Relaxed point defects in CdHfB2O6 (R-3)

Each is one defect in a periodic cell, named by the atoms that it adds and removes. Nearby atoms may have rearranged, and its site needn't be the most stable one. Unless it was free, the lattice is the bulk crystal's, which may come from another functional.

One O vacancy (B26Cd13Hf13O77), relaxed in r2SCAN:
129
Lattice="-7.349 7.0716 -5.2308 -9.7987 -2.8286 5.2308 2.4497 9.9003 5.2308" pbc="T T T"
Hf -9.765 5.66 -2.631
Hf -4.936 5.658 -2.64
Hf -7.342 9.881 -2.606
O -3.5 2.685 -1.378
B -4.881 2.818 -1.37
O -10.365 4.081 -1.38
O -5.453 4.062 -1.37
O -13.026 5.94 -1.394
O -8.134 5.938 -1.368
O -3.252 5.921 -1.378
O -10.865 6.944 -1.385
O -5.975 6.943 -1.366
B -12.232 7.065 -1.377
B -7.344 7.065 -1.366
O -7.926 8.312 -1.367
O -5.688 10.186 -1.372
O -8.42 11.185 -1.368
B -4.895 11.308 -1.372
O -5.469 12.559 -1.385
Cd -12.24 4.238 0.002
Cd -7.341 4.239 0.008
Cd -2.46 4.248 0.016
Cd -9.796 8.468 0.017
Cd -4.899 8.47 0.001
Cd -7.337 12.723 0.004
O -1.878 0.178 1.387
B -7.338 1.411 1.375
B -2.467 1.418 1.406
O -8.71 1.524 1.381
O -3.837 1.538 1.397
O -11.456 2.516 1.402
O -6.556 2.542 1.397
O -1.678 2.548 1.416
O -14.103 4.402 1.387
O -9.226 4.369 1.42
O -4.315 4.406 1.41
B -14.696 5.643 1.383
B -9.796 5.623 1.402
B -4.893 5.654 1.394
O -16.061 5.776 1.414
O -11.164 5.758 1.403
O -6.263 5.773 1.399
O -1.364 5.773 1.4
O -9 6.745 1.4
O -13.896 6.77 1.383
O -4.1 6.779 1.398
O -11.667 8.64 1.402
O -6.776 8.636 1.396
O -1.857 8.645 1.391
B -12.244 9.891 1.395
B -7.351 9.887 1.393
B -2.456 9.875 1.378
O -8.721 10.012 1.406
O -3.816 10.009 1.386
O -11.45 11.016 1.397
O -6.555 11.008 1.398
O -9.204 12.884 1.393
O -4.327 12.873 1.362
B -4.895 14.139 1.374
O -6.271 14.244 1.388
O -4.105 15.244 1.418
Hf -9.8 2.776 2.628
Hf -4.9 2.825 2.636
Hf -12.249 7.051 2.624
Hf -7.347 7.058 2.627
Hf -2.443 7.058 2.631
Hf -9.798 11.316 2.63
Hf -4.896 11.321 2.614
O -8.422 -0.136 3.814
O -10.43 1.101 3.82
O -0.785 7.388 3.849
O -3.521 8.359 3.847
O -5.469 9.727 3.839
O -0.538 9.765 3.842
O -13.038 11.616 3.841
O -3.219 11.589 3.838
O -12.825 13.995 3.814
B -9.786 -0.1 3.901
O -5.47 1.24 3.86
O -8.156 3.093 3.867
O -3.24 3.116 3.864
O -10.878 4.061 3.865
O -5.994 4.101 3.865
B -12.251 4.205 3.86
B -7.364 4.222 3.87
B -2.44 4.235 3.869
O -12.808 5.467 3.855
O -7.938 5.472 3.857
O -3.017 5.487 3.862
O -10.59 7.349 3.864
O -5.683 7.353 3.851
O -8.428 8.348 3.859
O -13.323 8.35 3.855
O 1.388 8.378 3.851
B -9.799 8.475 3.863
B -4.892 8.479 3.852
B 0.024 8.5 3.852
O -10.375 9.725 3.854
O -8.138 11.607 3.859
O -10.882 12.61 3.858
O -5.971 12.6 3.851
B -12.257 12.749 3.856
B -7.343 12.733 3.858
Cd -10.044 -2.315 4.854
Cd -9.799 5.627 5.226
Cd -4.898 5.64 5.236
Cd -12.27 9.928 5.205
Cd -7.331 9.895 5.219
Cd -2.432 9.891 5.233
Cd -7.334 1.401 5.252
O -9.219 1.57 6.618
B -9.792 2.819 6.62
O -6.264 2.947 6.633
O -9.003 3.947 6.624
O -6.774 5.82 6.606
B -7.336 7.072 6.613
B -2.428 7.062 6.604
O -3.8 7.184 6.595
O -11.459 8.187 6.612
O -6.543 8.194 6.606
O -1.642 8.189 6.614
O -9.223 10.047 6.589
O -4.304 10.067 6.6
B -9.805 11.301 6.607
O -11.171 11.415 6.62
O -8.708 7.208 6.653
Hf -9.859 8.496 7.779
Hf -4.862 8.473 7.824
Hf -7.346 4.251 7.862
